Relaxed point defects in AgZnGaS3 (C2221)

Each is one defect in a periodic cell, named by the atoms that it adds and removes. Nearby atoms may have rearranged, and its site needn't be the most stable one. Unless it was free, the lattice is the bulk crystal's, which may come from another functional.

Zn in place of one S atom (Ag8Ga8S23Zn9, charge -4), loosely relaxed in r2SCAN:
48
Lattice="7.9384 -2.8571 -5.5097 7.9384 -2.8571 5.5097 -7.9384 -8.5713 0" pbc="T T T"
S 2.673 -10.164 -4.272
S 7.887 -4.059 -4.209
S 5.231 -7.263 -3.984
Zn 3.914 -11.533 -2.751
Ga 6.675 -8.68 -2.838
Zn 3.826 -5.69 -2.803
Ga 6.611 -2.727 -2.809
Ag 9.36 -5.485 -2.714
Ag 1.328 -8.673 -2.65
S 5.284 -9.984 -1.654
S 5.188 -4.121 -1.672
S 8.168 -7.461 -1.589
S 2.748 -1.27 -1.361
S 0.02 -10.315 -1.349
S -2.595 -7.056 -1.347
S 2.666 -7.028 -1.326
S 0.118 -4.492 -1.279
S 10.611 -4.074 -1.152
Ag 6.153 -6.264 -0.747
Ag 6.661 -11.474 -0.152
Ga -6.62 -8.584 -0.088
Zn 3.983 -2.874 -0.076
Ag -1.316 -8.734 0.021
Zn 4.517 -8.154 -0.032
Zn -3.926 -5.766 0.038
Ga 1.439 -5.683 0.038
Ag -1.37 -2.939 -0.047
Ga 9.197 -8.666 0.092
Zn 11.841 -5.538 0.094
Ga 1.285 -11.452 0.643
S 3.156 -9.721 1.151
S 10.523 -7.191 1.259
S 0.09 -7.054 1.316
S 2.659 -4.216 1.26
S 7.938 -9.956 1.412
S 7.187 -4.791 1.423
S 5.23 -12.791 1.505
S -2.736 -10.203 1.512
Zn 5.492 -6.663 1.605
Zn 4.009 -11.146 2.734
Ag 1.555 -8.632 2.709
Ga 6.549 -8.425 2.706
Ag 9.161 -5.555 2.754
Ga 6.449 -3.149 2.763
Zn 3.89 -5.707 2.887
S -0.003 -10.299 3.941
S 5.076 -4.116 4.285
S 2.67 -7.1 4.396

Zn in place of one S atom (Ag8Ga8S23Zn9, charge +1, atomic moments summing to 0.6 μB), relaxed in r2SCAN:
48
Lattice="7.9384 -2.8571 -5.5097 7.9384 -2.8571 5.5097 -7.9384 -8.5713 0" pbc="T T T"
S 2.716 -10.084 -4.285
S 7.915 -4.1 -4.127
S 5.211 -7.257 -4.015
Zn 3.89 -11.528 -2.838
Ga 6.557 -8.619 -2.793
Zn 3.958 -5.69 -2.823
Ga 6.594 -2.812 -2.785
Ag 9.1 -5.733 -2.566
Ag 1.584 -8.602 -2.546
S 5.255 -10.063 -1.576
S -2.677 -7.053 -1.57
S 5.182 -4.143 -1.542
S -0.001 -10.184 -1.368
S -0.01 -4.528 -1.374
S 7.819 -7.458 -1.266
S 2.694 -1.308 -1.26
S 10.61 -4.211 -1.25
S 2.856 -6.949 -1.126
Zn 3.623 -8.975 -0.462
Ag 6.802 -5.491 -0.284
Zn -3.902 -5.734 -0.065
Ga 1.283 -11.476 0.018
Ga 9.324 -8.66 0.019
Ga -6.625 -8.565 0.003
Ag -1.4 -8.573 -0.008
Zn 11.922 -5.683 0.028
Ag -1.352 -2.887 -0.005
Zn 3.951 -2.832 -0.012
Ag 6.628 -11.424 0.056
Ga 1.292 -5.691 0.056
S 2.648 -10.102 1.248
S 10.624 -7.234 1.235
S 2.543 -4.214 1.266
S 8.13 -9.99 1.421
S -0.008 -6.998 1.388
S 7.945 -4.154 1.448
S 5.212 -12.913 1.492
S -2.705 -10.134 1.47
Zn 5.421 -6.884 1.497
Ga 6.698 -8.652 2.63
Zn 3.828 -5.431 2.744
Zn 3.942 -11.425 2.765
Ag 1.402 -8.535 2.815
Ga 6.596 -2.849 2.776
Ag 9.33 -5.782 2.851
S 0.008 -10.165 4.116
S 5.239 -4.151 4.06
S 2.804 -6.995 4.187

Zn in place of one S atom (Ag8Ga8S23Zn9, charge +3, atomic moments summing to 0.7 μB), loosely relaxed in r2SCAN:
48
Lattice="7.9384 -2.8571 -5.5097 7.9384 -2.8571 5.5097 -7.9384 -8.5713 0" pbc="T T T"
S 2.71 -10.067 -4.262
S 7.899 -4.087 -4.098
S 5.191 -7.197 -4.004
Ga 6.538 -8.595 -2.88
Zn 3.801 -11.532 -2.772
Zn 3.969 -5.617 -2.765
Ga 6.583 -2.789 -2.761
Ag 1.552 -8.654 -2.577
Ag 9.162 -5.698 -2.612
S 5.233 -9.923 -1.483
S -2.715 -7.033 -1.542
S 5.193 -4.106 -1.491
S -0.056 -4.434 -1.406
S -0.025 -10.15 -1.344
S 7.824 -7.504 -1.234
S 2.746 -6.913 -1.204
S 10.573 -4.193 -1.187
S 2.695 -1.279 -1.226
Zn 3.511 -8.855 -0.37
Ag 6.891 -5.453 -0.341
Ag 6.648 -11.415 0.049
Ga -6.648 -8.558 0.028
Ag -1.421 -8.561 0
Zn -3.893 -5.712 -0.012
Ga 1.24 -5.667 0.017
Ag -1.37 -2.843 0.023
Zn 3.966 -2.78 0.023
Ga 1.23 -11.448 0.063
Ga 9.463 -8.658 0.078
Zn 11.943 -5.629 0.068
Zn 6.298 -8.464 0.337
S 2.609 -10.082 1.282
S 10.637 -7.173 1.282
S 2.559 -4.251 1.251
S 8.148 -9.964 1.435
S -0.026 -6.989 1.362
S 5.222 -12.865 1.517
S -2.739 -10.064 1.528
S 7.892 -4.137 1.472
Zn 3.908 -11.418 2.767
Ga 6.652 -8.63 2.766
Ag 1.334 -8.527 2.815
Ga 6.571 -2.809 2.787
Ag 9.329 -5.691 2.86
Zn 3.598 -5.211 3.004
S -0.003 -10.154 4.14
S 5.236 -4.119 4.093
S 2.797 -7.022 4.17

Zn in place of one S atom (Ag8Ga8S23Zn9, charge -1, atomic moments summing to 0.6 μB), loosely relaxed in r2SCAN:
48
Lattice="7.9384 -2.8571 -5.5097 7.9384 -2.8571 5.5097 -7.9384 -8.5713 0" pbc="T T T"
S 2.709 -10.095 -4.211
S 7.866 -4.031 -4.168
S 5.157 -7.21 -3.98
Ag 9.376 -5.579 -2.873
Ag 1.177 -8.642 -2.813
Zn 3.84 -5.647 -2.814
Zn 4.047 -11.331 -2.686
Ga 6.602 -8.505 -2.747
Ga 6.525 -2.864 -2.715
S 8.007 -7.196 -1.549
S 5.191 -4.237 -1.487
S 5.389 -9.904 -1.403
S -2.935 -7.036 -1.383
S 2.56 -7.047 -1.376
S -0.158 -4.441 -1.381
S -0.097 -10.209 -1.31
S 10.665 -4.128 -1.286
S 2.641 -1.36 -1.265
Ga 9.304 -8.592 -0.153
Zn 3.991 -8.516 -0.103
Ga 1.226 -5.668 -0.075
Ga 1.316 -11.437 0.004
Ga -6.597 -8.541 -0.001
Ag -1.45 -8.503 -0.01
Ag 6.597 -5.784 -0.023
Zn 11.946 -5.659 -0.046
Zn -4.058 -5.607 0.035
Ag -1.46 -2.825 0.036
Zn 3.991 -2.827 -0.029
Ag 7.152 -11.977 0.6
S 10.672 -7.164 1.135
S 2.661 -4.348 1.146
S 2.682 -10.05 1.186
Zn 7.926 -9.718 1.303
S -0.045 -6.928 1.349
S 5.165 -7.219 1.436
S 7.944 -4.14 1.366
S -2.728 -10.072 1.504
S 5.114 -12.942 1.585
Zn 3.989 -5.621 2.601
Ag 1.437 -8.447 2.709
Ga 6.631 -2.835 2.709
Zn 3.827 -11.363 2.782
Ga 6.434 -8.733 2.768
Ag 9.283 -5.829 2.753
S 0.085 -10.141 4.029
S 5.244 -4.135 3.953
S 2.855 -6.95 4.105

Zn in place of one S atom (Ag8Ga8S23Zn9, charge -3, atomic moments summing to 0.6 μB), relaxed in r2SCAN:
48
Lattice="7.9384 -2.8571 -5.5097 7.9384 -2.8571 5.5097 -7.9384 -8.5713 0" pbc="T T T"
S 2.659 -10.136 -4.271
S 7.936 -4.078 -4.186
S 5.213 -7.263 -4.003
Ga 6.661 -8.683 -2.864
Zn 3.817 -5.688 -2.816
Ag 9.438 -5.559 -2.769
Ga 6.639 -2.747 -2.806
Zn 3.903 -11.49 -2.731
Ag 1.25 -8.613 -2.746
S 5.17 -4.108 -1.683
S 5.281 -9.955 -1.633
S 8.105 -7.413 -1.603
S 0.04 -10.288 -1.372
S 2.662 -7.068 -1.359
S -2.604 -7.08 -1.328
S 2.753 -1.289 -1.344
S 0.169 -4.471 -1.24
S 10.612 -4.097 -1.173
Ag 6.073 -6.248 -0.775
Ag 6.657 -11.47 -0.143
Ga -6.608 -8.584 -0.081
Zn 4.014 -2.864 -0.055
Ag -1.309 -8.762 0.034
Ga 9.181 -8.608 0.049
Zn 4.458 -8.17 -0.025
Zn -3.946 -5.764 0.03
Ga 1.454 -5.751 0.037
Ag -1.335 -2.936 0.007
Zn 11.831 -5.548 0.09
Ga 1.279 -11.46 0.589
S 3.145 -9.77 1.154
S 10.516 -7.184 1.249
S 0.092 -7.074 1.327
S 2.768 -4.348 1.274
S 7.854 -9.828 1.384
S 7.152 -4.793 1.426
S 5.252 -12.825 1.495
S -2.744 -10.187 1.538
Zn 5.559 -6.671 1.598
Zn 4.028 -11.196 2.726
Ag 1.541 -8.68 2.7
Ag 9.163 -5.531 2.727
Ga 6.472 -3.121 2.757
Ga 6.525 -8.391 2.867
Zn 3.892 -5.62 2.983
S -0.004 -10.299 3.958
S 2.664 -7.083 4.348
S 5.126 -4.126 4.298

Zn in place of one Ag atom (Ag7Ga8S24Zn9, charge +1), loosely relaxed in r2SCAN:
48
Lattice="7.9384 -2.8571 -5.5097 7.9384 -2.8571 5.5097 -7.9384 -8.5713 0" pbc="T T T"
S 2.69 -10.073 -4.271
S 7.933 -4.062 -4.085
S 5.25 -7.23 -4.025
Zn 3.917 -11.389 -2.767
Ga 6.582 -8.608 -2.779
Zn 3.944 -5.706 -2.775
Ag 1.386 -8.585 -2.719
Ag 9.313 -5.713 -2.747
Ga 6.564 -2.828 -2.737
S 5.231 -9.921 -1.508
S 5.24 -4.202 -1.49
S 7.95 -7.378 -1.429
S -2.618 -7.16 -1.429
S -0.008 -4.452 -1.352
S -0.082 -10.07 -1.29
S 2.744 -7.055 -1.256
S 10.634 -4.151 -1.274
S 2.686 -1.342 -1.235
Ga 1.343 -11.4 0.024
Ag 6.558 -11.434 0.02
Ga -6.627 -8.561 0.005
Zn -1.379 -8.578 0.006
Zn 4.026 -8.575 0.008
Ga 9.285 -8.593 -0.013
Ag 6.572 -5.782 -0.004
Zn -3.925 -5.715 0.014
Ga 1.348 -5.73 -0.038
Zn 11.93 -5.7 -0.026
Zn 3.981 -2.872 -0.011
Ag -1.39 -2.777 0.003
S 10.649 -7.234 1.221
S 2.722 -10.079 1.27
S -0.065 -7.07 1.278
S 2.693 -4.4 1.253
S 7.944 -4.116 1.346
S -2.651 -9.996 1.419
S 7.962 -9.845 1.379
S 5.201 -12.942 1.504
S 5.245 -7.283 1.547
Ga 6.651 -2.833 2.718
Zn 3.912 -11.454 2.769
Ga 6.662 -8.596 2.774
Ag 1.373 -8.546 2.762
Zn 3.956 -5.719 2.752
Ag 9.321 -5.729 2.752
S 5.23 -4.133 3.942
S 0.001 -10.161 4.122
S 2.738 -7.067 4.246

Zn in place of one Ga atom (Ag8Ga7S24Zn9, charge -1), relaxed in r2SCAN:
48
Lattice="7.9384 -2.8571 -5.5097 7.9384 -2.8571 5.5097 -7.9384 -8.5713 0" pbc="T T T"
S 2.725 -10.069 -4.257
S 7.924 -4.128 -4.109
S 5.238 -7.228 -3.996
Zn 3.923 -11.385 -2.787
Ga 6.608 -8.572 -2.75
Ga 6.623 -2.906 -2.762
Ag 1.408 -8.593 -2.739
Zn 3.934 -5.716 -2.75
Ag 9.311 -5.688 -2.733
S 5.241 -9.899 -1.496
S -2.707 -7.054 -1.521
S 5.228 -4.215 -1.499
S -0.01 -10.185 -1.37
S 7.948 -7.33 -1.376
S -0.003 -4.452 -1.389
S 2.73 -1.343 -1.267
S 2.706 -7.041 -1.234
S 10.674 -4.174 -1.245
Ga 1.336 -11.427 0.001
Ag 6.57 -11.444 0.01
Zn -6.622 -8.563 -0.009
Ag -1.393 -8.579 0.017
Zn 4.009 -8.57 0.004
Ga 9.28 -8.584 -0.002
Zn -3.932 -5.743 0.035
Ga 1.33 -5.692 0.004
Ag 6.571 -5.722 0.013
Zn 11.965 -5.713 -0.01
Ag -1.377 -2.834 0.011
Zn 3.981 -2.84 -0.043
S 2.718 -10.092 1.242
S 10.655 -7.241 1.234
S 2.704 -4.369 1.251
S 7.95 -9.825 1.385
S 0.001 -6.956 1.368
S 7.942 -4.107 1.371
S 5.24 -12.97 1.51
S -2.744 -10.099 1.494
S 5.229 -7.236 1.511
Ga 6.617 -2.815 2.744
Zn 3.925 -11.471 2.764
Ag 1.366 -8.581 2.765
Ga 6.61 -8.578 2.759
Zn 3.925 -5.713 2.757
Ag 9.354 -5.705 2.763
S 5.233 -4.19 3.973
S -0.035 -10.157 4.095
S 2.722 -7.061 4.265

Ga in place of one S atom (Ag8Ga9S23Zn8, charge +1), relaxed in r2SCAN:
48
Lattice="7.9384 -2.8571 -5.5097 7.9384 -2.8571 5.5097 -7.9384 -8.5713 0" pbc="T T T"
S 2.627 -10.037 -4.254
S 7.894 -4.097 -4.144
S 5.236 -7.204 -3.983
Ga 6.666 -8.51 -2.764
Ag 9.342 -5.667 -2.783
Zn 3.948 -5.626 -2.802
Ga 6.579 -2.853 -2.756
Zn 3.913 -11.374 -2.746
Ag 1.443 -8.646 -2.602
S 5.262 -9.836 -1.494
S -0.117 -4.532 -1.454
S 5.223 -4.171 -1.491
S -0.08 -10.153 -1.354
S 8.016 -7.311 -1.393
S -2.912 -7.119 -1.367
S 2.659 -6.975 -1.326
S 10.637 -4.146 -1.258
S 2.617 -1.353 -1.262
Ga 9.45 -8.663 -0.163
Ag 6.369 -11.526 -0.11
Ga 1.306 -11.406 -0.003
Ga -6.655 -8.566 0.001
Zn 3.972 -8.495 -0.015
Ga 1.268 -5.664 -0.035
Ag 6.611 -5.703 -0.046
Zn 11.927 -5.697 -0.032
Ag -1.404 -2.851 -0.041
Zn 3.97 -2.813 -0.016
Ag -1.4 -8.525 0.052
Zn -3.975 -5.635 0.056
S 2.69 -10.054 1.197
S 10.643 -7.214 1.191
S 2.683 -4.356 1.194
Ga 7.938 -9.856 1.324
S 0.008 -6.942 1.37
S 7.927 -4.074 1.379
S 5.18 -12.918 1.546
S -2.76 -10.046 1.508
S 5.281 -7.26 1.451
Zn 4.048 -5.638 2.616
Ag 1.429 -8.515 2.75
Ag 9.249 -5.771 2.747
Ga 6.604 -2.791 2.726
Zn 3.812 -11.413 2.763
Ga 6.383 -8.76 2.855
S 5.257 -4.138 3.966
S 0.023 -10.102 4.116
S 2.913 -7.026 4.094

Ga in place of one S atom (Ag8Ga9S23Zn8, charge +3), loosely relaxed in r2SCAN:
48
Lattice="7.9384 -2.8571 -5.5097 7.9384 -2.8571 5.5097 -7.9384 -8.5713 0" pbc="T T T"
S 2.728 -10.093 -4.261
S 8.004 -4.142 -4.111
S 5.238 -7.25 -3.993
Zn 3.971 -5.673 -2.865
Zn 3.92 -11.531 -2.829
Ga 6.571 -8.625 -2.77
Ga 6.677 -2.858 -2.781
Ag 1.505 -8.634 -2.618
Ag 9.269 -5.781 -2.634
Ga -0.957 -6.136 -2.414
S 5.277 -10.064 -1.569
S -2.804 -6.987 -1.599
S 5.202 -4.168 -1.543
S -0.003 -10.188 -1.34
S 7.906 -7.439 -1.334
S 0.043 -4.476 -1.34
S 2.711 -1.314 -1.257
S 10.638 -4.214 -1.246
S 2.829 -6.966 -1.141
Zn 3.551 -9.09 -0.532
Ag 6.843 -5.533 -0.306
Ag -1.419 -8.495 -0.099
Ga 1.275 -11.511 0.024
Ag 6.576 -11.522 -0.001
Ga -6.601 -8.562 0.003
Zn -3.928 -5.696 0.043
Zn 11.955 -5.649 0.043
Zn 4.06 -2.74 -0.049
Ga 9.276 -8.615 0.082
Ga 1.288 -5.701 0.12
Ag -1.342 -2.871 0.07
Ga 4.645 -6.367 0.714
S 2.643 -10.137 1.242
S 10.629 -7.221 1.238
S 2.774 -4.356 1.239
S 7.991 -9.976 1.401
S -0.014 -7.019 1.384
S 7.936 -4.191 1.435
S 5.263 -12.962 1.531
S -2.649 -10.094 1.465
Zn 3.926 -11.493 2.702
Ag 1.418 -8.562 2.767
Ag 9.38 -5.737 2.814
Ga 6.641 -2.834 2.752
Zn 3.6 -5.247 3.205
S 0.047 -10.172 4.11
S 5.314 -4.129 4.108
S 2.71 -7.041 4.268

Ga in place of one S atom (Ag8Ga9S23Zn8, charge -1), relaxed in r2SCAN:
48
Lattice="7.9384 -2.8571 -5.5097 7.9384 -2.8571 5.5097 -7.9384 -8.5713 0" pbc="T T T"
S 2.793 -10.147 -4.254
S 7.914 -4.046 -4.132
S 5.184 -7.25 -3.939
Zn 3.895 -5.663 -2.773
Ag 9.361 -5.636 -2.805
Zn 4.044 -11.412 -2.71
Ag 1.339 -8.807 -2.746
Ga 6.655 -8.532 -2.737
Ga 6.581 -2.835 -2.729
S 8.008 -7.255 -1.466
S -2.821 -6.975 -1.453
S 5.23 -4.205 -1.499
S 5.349 -9.909 -1.41
S 2.577 -7.058 -1.363
S -0.07 -10.221 -1.266
S -0.111 -4.396 -1.32
S 10.688 -4.16 -1.262
S 2.707 -1.34 -1.246
Ag 6.61 -11.66 -0.011
Ga 1.342 -11.465 0.032
Ga -6.582 -8.562 0.012
Ga 9.249 -8.596 0.041
Ag -1.453 -8.477 -0.021
Zn 3.959 -8.514 -0.042
Ag 6.578 -5.775 -0.034
Ga 1.26 -5.667 -0.048
Zn 11.965 -5.699 -0.01
Zn -3.99 -5.627 -0.002
Zn 4.019 -2.841 -0.011
Ag -1.463 -2.819 0.101
S 2.7 -10.074 1.222
S 10.697 -7.18 1.208
S 2.684 -4.351 1.18
Ga 7.938 -10.065 1.38
S 5.152 -7.187 1.447
S 0.004 -6.955 1.372
S 7.977 -4.196 1.375
S -2.666 -10.105 1.507
S 5.167 -12.948 1.561
Ga 6.583 -8.604 2.679
Zn 3.941 -5.657 2.677
Ga 6.661 -2.904 2.717
Zn 3.919 -11.361 2.804
Ag 1.471 -8.477 2.789
Ag 9.344 -5.817 2.816
S 0.097 -10.21 4.032
S 5.253 -4.168 3.975
S 2.807 -6.942 4.206

Ga in place of one S atom (Ag8Ga9S23Zn8, charge -3), loosely relaxed in r2SCAN:
48
Lattice="7.9384 -2.8571 -5.5097 7.9384 -2.8571 5.5097 -7.9384 -8.5713 0" pbc="T T T"
S 2.698 -10.138 -4.299
S 7.91 -4.073 -4.201
S 5.233 -7.248 -4.007
Ga 6.68 -8.662 -2.871
Zn 3.838 -5.68 -2.826
Ga 6.627 -2.755 -2.796
Zn 3.913 -11.498 -2.747
Ag 1.347 -8.7 -2.672
Ag 9.371 -5.51 -2.7
S 5.178 -4.129 -1.657
S 5.296 -9.949 -1.643
S 8.105 -7.424 -1.566
S -2.571 -7.033 -1.376
S 2.762 -1.264 -1.352
S 0.021 -10.305 -1.344
S 2.685 -7.042 -1.348
S 0.158 -4.478 -1.285
S 10.62 -4.065 -1.159
Ag 6.11 -6.249 -0.668
Ag 6.64 -11.465 -0.127
Ga -6.611 -8.581 -0.08
Zn 4.431 -8.22 -0.099
Ag -1.351 -2.928 -0.052
Zn 3.99 -2.859 -0.062
Ag -1.331 -8.731 0.015
Zn -3.919 -5.728 -0.003
Ga 1.451 -5.715 0.034
Ga 9.2 -8.633 0.072
Zn 11.835 -5.536 0.086
Ga 1.272 -11.467 0.609
S 3.114 -9.745 1.169
S 10.522 -7.182 1.253
S 0.094 -7.056 1.314
S 2.672 -4.253 1.267
S 7.949 -9.927 1.418
S 7.164 -4.843 1.442
S 5.242 -12.82 1.511
S -2.736 -10.189 1.523
Ga 5.408 -6.778 1.665
Zn 4.039 -11.166 2.725
Ag 1.503 -8.668 2.73
Ag 9.197 -5.522 2.736
Ga 6.459 -3.139 2.75
Ga 6.66 -8.458 2.757
Zn 3.858 -5.615 2.915
S -0.021 -10.304 3.965
S 5.086 -4.114 4.277
S 2.652 -7.073 4.351

Ga in place of one S atom (Ag8Ga9S23Zn8, charge +2, atomic moments summing to 0.7 μB), relaxed in r2SCAN:
48
Lattice="7.9384 -2.8571 -5.5097 7.9384 -2.8571 5.5097 -7.9384 -8.5713 0" pbc="T T T"
S 2.654 -10.051 -4.266
S 7.901 -4.104 -4.143
S 5.249 -7.209 -3.99
Ga 6.658 -8.533 -2.773
Zn 3.965 -5.651 -2.786
Ag 9.35 -5.664 -2.787
Ga 6.589 -2.859 -2.754
Zn 3.923 -11.396 -2.735
Ag 1.444 -8.659 -2.647
S 5.271 -9.845 -1.482
S -0.087 -4.494 -1.458
S 5.226 -4.177 -1.494
S -0.066 -10.142 -1.367
S 8.001 -7.305 -1.38
S -2.859 -7.119 -1.408
S 2.644 -6.99 -1.338
S 10.635 -4.157 -1.252
S 2.635 -1.344 -1.261
Ga 9.494 -8.546 -0.2
Ag 6.392 -11.535 -0.103
Ga 1.306 -11.405 -0.008
Ga -6.651 -8.575 -0.002
Zn 3.942 -8.525 -0.032
Ga 1.266 -5.688 -0.025
Ag 6.612 -5.695 -0.026
Zn 11.944 -5.681 -0.027
Ag -1.414 -2.836 -0.031
Zn 3.969 -2.823 -0.02
Ag -1.407 -8.555 0.054
Zn -3.945 -5.661 0.066
S 2.686 -10.059 1.202
S 10.652 -7.209 1.221
S 2.668 -4.365 1.196
Ga 7.926 -9.919 1.334
S 5.241 -7.24 1.435
S -0.003 -6.959 1.365
S 7.922 -4.064 1.374
S 5.196 -12.912 1.548
S -2.767 -10.056 1.505
Zn 4.001 -5.628 2.643
Zn 3.811 -11.418 2.75
Ag 1.41 -8.537 2.735
Ag 9.259 -5.729 2.729
Ga 6.592 -2.797 2.726
Ga 6.338 -8.591 2.905
S 5.24 -4.149 3.968
S 0.019 -10.115 4.116
S 2.865 -7.06 4.13

Ga in place of one S atom (Ag8Ga9S23Zn8, charge -2, atomic moments summing to 0.5 μB), relaxed in r2SCAN:
48
Lattice="7.9384 -2.8571 -5.5097 7.9384 -2.8571 5.5097 -7.9384 -8.5713 0" pbc="T T T"
S 2.733 -10.128 -4.253
S 7.91 -4.029 -4.133
S 5.157 -7.217 -3.986
Zn 3.988 -11.429 -2.78
Ga 6.612 -8.506 -2.771
Zn 3.869 -5.647 -2.788
Ag 9.323 -5.634 -2.786
Ga 6.594 -2.789 -2.735
Ag 1.47 -8.678 -2.59
S 5.223 -9.868 -1.536
S 7.973 -7.273 -1.478
S 5.236 -4.177 -1.52
S -2.816 -6.98 -1.44
S -0.016 -10.214 -1.273
S -0.067 -4.411 -1.29
S 10.692 -4.173 -1.264
S 2.717 -6.993 -1.217
S 2.692 -1.327 -1.249
Ag 6.505 -11.543 -0.152
Ag 6.543 -5.787 -0.056
Ga 1.354 -11.478 0.036
Ga -6.611 -8.53 -0.006
Ag -1.431 -8.487 -0.037
Zn 4.041 -8.512 0.031
Ga 1.298 -5.65 0.002
Zn 11.954 -5.708 0.02
Zn -4.027 -5.639 -0.018
Zn 4.011 -2.84 -0.026
Ga 9.144 -8.697 0.082
Ag -1.431 -2.819 0.08
S 2.71 -10.081 1.232
S 10.665 -7.203 1.182
S 2.711 -4.323 1.231
Ga 7.938 -10.255 1.389
S -0.004 -6.947 1.378
S 7.979 -4.223 1.361
S 5.182 -12.925 1.534
S -2.665 -10.115 1.483
S 5.225 -7.2 1.517
Ga 6.706 -8.7 2.67
Zn 3.971 -5.677 2.701
Ga 6.658 -2.926 2.696
Zn 3.939 -11.36 2.806
Ag 1.454 -8.495 2.785
Ag 9.36 -5.841 2.816
S 0.041 -10.209 4.02
S 5.254 -4.161 3.986
S 2.782 -6.95 4.194

Ga in place of one Ag atom (Ag7Ga9S24Zn8, charge +2), relaxed in r2SCAN:
48
Lattice="7.9384 -2.8571 -5.5097 7.9384 -2.8571 5.5097 -7.9384 -8.5713 0" pbc="T T T"
S 2.678 -10.061 -4.27
S 7.928 -4.038 -4.051
S 5.27 -7.216 -4.044
Ga 6.541 -8.597 -2.761
Zn 3.953 -5.697 -2.795
Ag 9.309 -5.712 -2.751
Ga 6.507 -2.828 -2.753
Zn 3.877 -11.35 -2.746
Ag 1.404 -8.573 -2.714
S 5.228 -9.937 -1.498
S 7.968 -7.406 -1.459
S 5.248 -4.22 -1.477
S -2.614 -7.203 -1.415
S -0.084 -10.04 -1.278
S 2.776 -7.061 -1.262
S -0.016 -4.443 -1.335
S 10.603 -4.13 -1.28
S 2.648 -1.352 -1.222
Ga 1.382 -5.723 -0.085
Zn 3.951 -2.896 -0.053
Ag 6.558 -11.436 0.032
Ga -6.647 -8.552 0.016
Ga -1.365 -8.573 0.001
Zn 4.055 -8.577 0.019
Ga 9.296 -8.604 -0.02
Ag 6.585 -5.836 -0.021
Zn -3.945 -5.693 0.046
Zn 11.903 -5.686 -0.039
Ag -1.392 -2.721 -0.002
Ga 1.369 -11.399 0.085
S 10.648 -7.232 1.21
S 2.747 -10.064 1.299
S -0.071 -7.105 1.271
S 2.692 -4.409 1.257
S 7.93 -4.131 1.328
S -2.632 -9.952 1.401
S 7.977 -9.86 1.371
S 5.181 -12.932 1.488
S 5.267 -7.308 1.569
Zn 3.978 -5.73 2.744
Ag 9.31 -5.742 2.74
Ga 6.687 -2.846 2.729
Zn 3.872 -11.502 2.771
Ga 6.715 -8.599 2.764
Ag 1.381 -8.546 2.785
S 5.211 -4.106 3.92
S -0.003 -10.148 4.126
S 2.754 -7.072 4.237

Ga in place of one Ag atom (Ag7Ga9S24Zn8, charge +1, atomic moments summing to 0.7 μB), relaxed in r2SCAN:
48
Lattice="7.9384 -2.8571 -5.5097 7.9384 -2.8571 5.5097 -7.9384 -8.5713 0" pbc="T T T"
S 2.702 -10.082 -4.26
S 7.946 -4.102 -4.126
S 5.227 -7.234 -4.013
Zn 3.926 -5.715 -2.77
Ga 6.575 -2.882 -2.78
Zn 3.917 -11.388 -2.735
Ag 1.374 -8.575 -2.728
Ga 6.583 -8.559 -2.742
Ag 9.326 -5.71 -2.747
S 5.239 -9.909 -1.498
S -2.696 -7.048 -1.516
S 5.231 -4.209 -1.509
S -0.015 -10.18 -1.368
S 7.946 -7.331 -1.399
S -0.001 -4.445 -1.378
S 2.719 -7.054 -1.254
S 10.655 -4.182 -1.256
S 2.719 -1.33 -1.238
Ga 1.357 -11.445 0.032
Ag 6.566 -11.431 0.02
Ga -6.606 -8.566 0.004
Ga -1.38 -8.574 -0.018
Zn 4.014 -8.569 0.004
Ga 9.274 -8.574 -0.007
Zn -3.962 -5.691 0.017
Ga 1.349 -5.702 -0.041
Ag 6.572 -5.732 -0.004
Zn 11.949 -5.715 -0.011
Zn 3.984 -2.885 -0.021
Ag -1.383 -2.839 0.01
S 10.65 -7.234 1.229
S 2.699 -4.387 1.244
S 2.713 -10.084 1.256
S -0.02 -6.983 1.349
S 7.952 -9.831 1.375
S 7.946 -4.124 1.371
S 5.223 -12.947 1.501
S -2.7 -10.078 1.505
S 5.233 -7.241 1.507
Zn 3.915 -11.45 2.742
Ga 6.648 -8.55 2.73
Ag 1.367 -8.565 2.756
Zn 3.943 -5.717 2.752
Ag 9.343 -5.718 2.761
Ga 6.646 -2.871 2.767
S 5.236 -4.185 3.984
S 0.005 -10.17 4.134
S 2.71 -7.053 4.246

Ga in place of one Zn atom (Ag8Ga9S24Zn7, charge +1), loosely relaxed in r2SCAN:
48
Lattice="7.9384 -2.8571 -5.5097 7.9384 -2.8571 5.5097 -7.9384 -8.5713 0" pbc="T T T"
S 2.711 -10.092 -4.275
S 7.936 -4.111 -4.14
S 5.23 -7.237 -3.997
Zn 3.891 -11.446 -2.768
Ag 1.381 -8.594 -2.758
Zn 3.963 -5.7 -2.768
Ag 9.319 -5.711 -2.75
Ga 6.6 -2.861 -2.771
Ga 6.629 -8.53 -2.744
S 5.202 -9.873 -1.474
S -2.711 -7.052 -1.52
S 5.233 -4.195 -1.508
S -0.024 -10.167 -1.391
S 7.943 -7.303 -1.359
S -0.002 -4.488 -1.405
S 2.711 -1.326 -1.258
S 2.716 -7.088 -1.222
S 10.656 -4.196 -1.243
Ga 1.306 -11.436 -0.054
Ag 6.551 -11.444 0.009
Ga -6.615 -8.572 -0.005
Ag -1.403 -8.576 0.013
Ga 3.98 -8.581 0.002
Ga 9.281 -8.575 -0.005
Zn 11.945 -5.752 -0.011
Zn -3.926 -5.712 0.001
Ga 1.296 -5.708 0.031
Ag 6.565 -5.687 0.027
Ag -1.372 -2.869 -0.003
Zn 4.009 -2.844 -0.014
S 2.703 -10.061 1.22
S 2.698 -4.374 1.224
S 10.642 -7.246 1.252
S 7.955 -9.851 1.358
S -0.024 -6.974 1.394
S 7.962 -4.093 1.378
S 5.21 -12.964 1.486
S -2.725 -10.091 1.516
S 5.207 -7.278 1.459
Ga 6.63 -8.629 2.742
Zn 3.894 -5.701 2.741
Zn 3.966 -11.449 2.763
Ag 1.371 -8.564 2.785
Ag 9.33 -5.718 2.767
Ga 6.603 -2.858 2.75
S 5.233 -4.219 3.975
S -0.009 -10.173 4.123
S 2.722 -7.05 4.252
